Relaxed crystal structures

Ta2H (C2/m), relaxed in r2SCAN:
{"group": "C2/m", "cell": {"a": 4.851, "b": 3.237, "c": 4.879, "beta": 96.8}, "sites": [["Ta", "4i", 0.2664, 0, 0.7378], ["H", "2a", 0, 0, 0]]}

Ta2H (P42/mmc), relaxed in r2SCAN:
{"group": "P4_2/mmc", "cell": {"a": 5.453, "c": 5.299}, "sites": [["Ta", "2c", 0, 0.5, 0], ["Ta", "2e", 0, 0, 0.25], ["Ta", "4k", 0.2573, 0.5, 0.5], ["H", "4j", 0.2546, 0, 0]]}

Ta (Pm-3n), relaxed in r2SCAN:
{"group": "Pm-3n", "cell": {"a": 5.289}, "sites": [["Ta", "2a", 0, 0, 0], ["Ta", "6c", 0.25, 0, 0.5]]}

Ta2H (C222), relaxed in r2SCAN:
{"group": "C222", "cell": {"a": 3.434, "b": 4.737, "c": 23.697}, "sites": [["Ta", "4k", 0.25, 0.25, 0.0519], ["Ta", "4k", 0.75, 0.25, 0.156], ["Ta", "4k", 0.25, 0.25, 0.2607], ["Ta", "4k", 0.75, 0.25, 0.3561], ["Ta", "4k", 0.25, 0.25, 0.452], ["H", "2a", 0, 0, 0], ["H", "4i", 0, 0, 0.104], ["H", "4i", 0, 0, 0.2081]]}

Ta2H (P23), relaxed in r2SCAN:
{"group": "P23", "cell": {"a": 5.38}, "sites": [["Ta", "1a", 0, 0, 0], ["Ta", "1b", 0.5, 0.5, 0.5], ["Ta", "6g", 0.253, 0, 0.5], ["H", "4e", 0.2082, 0.2082, 0.2082]]}

Ta2H (R3), relaxed in r2SCAN:
{"group": "R3", "cell": {"a": 5.478, "c": 13.63}, "sites": [["Ta", "3a", 0, 0, 0.125], ["Ta", "3a", 0, 0, 0.8804], ["Ta", "3a", 0, 0, 0.5095], ["Ta", "9b", 0.6652, 0.8316, 0.3446], ["H", "9b", 0.7053, 0.7131, 0.2124]]}

Ta2H (P-3m1), relaxed in r2SCAN:
{"group": "P-3m1", "cell": {"a": 2.926, "c": 5.215}, "sites": [["Ta", "2d", "1/3", "2/3", 0.2569], ["H", "1a", 0, 0, 0]]}

Ta2H (P42), relaxed in r2SCAN:
{"group": "P4_2", "cell": {"a": 5.383, "c": 5.376}, "sites": [["Ta", "2c", 0.5, 0, 0], ["Ta", "2b", 0.5, 0.5, 0.2432], ["Ta", "4d", 0.7501, 0.0015, 0.5051], ["H", "4d", 0.7071, 0.2064, 0.209]]}

Ta2H (R3), relaxed in r2SCAN:
{"group": "R3", "cell": {"a": 7.599, "c": 9.323}, "sites": [["Ta", "3a", 0, 0, 0], ["Ta", "3a", 0, 0, 0.5043], ["Ta", "9b", -0.0001, 0.7419, 0.2511], ["Ta", "9b", 0.0014, 0.2411, 0.7526], ["H", "3a", 0, 0, 0.211], ["H", "9b", 0.6112, 0.8005, 0.0981]]}
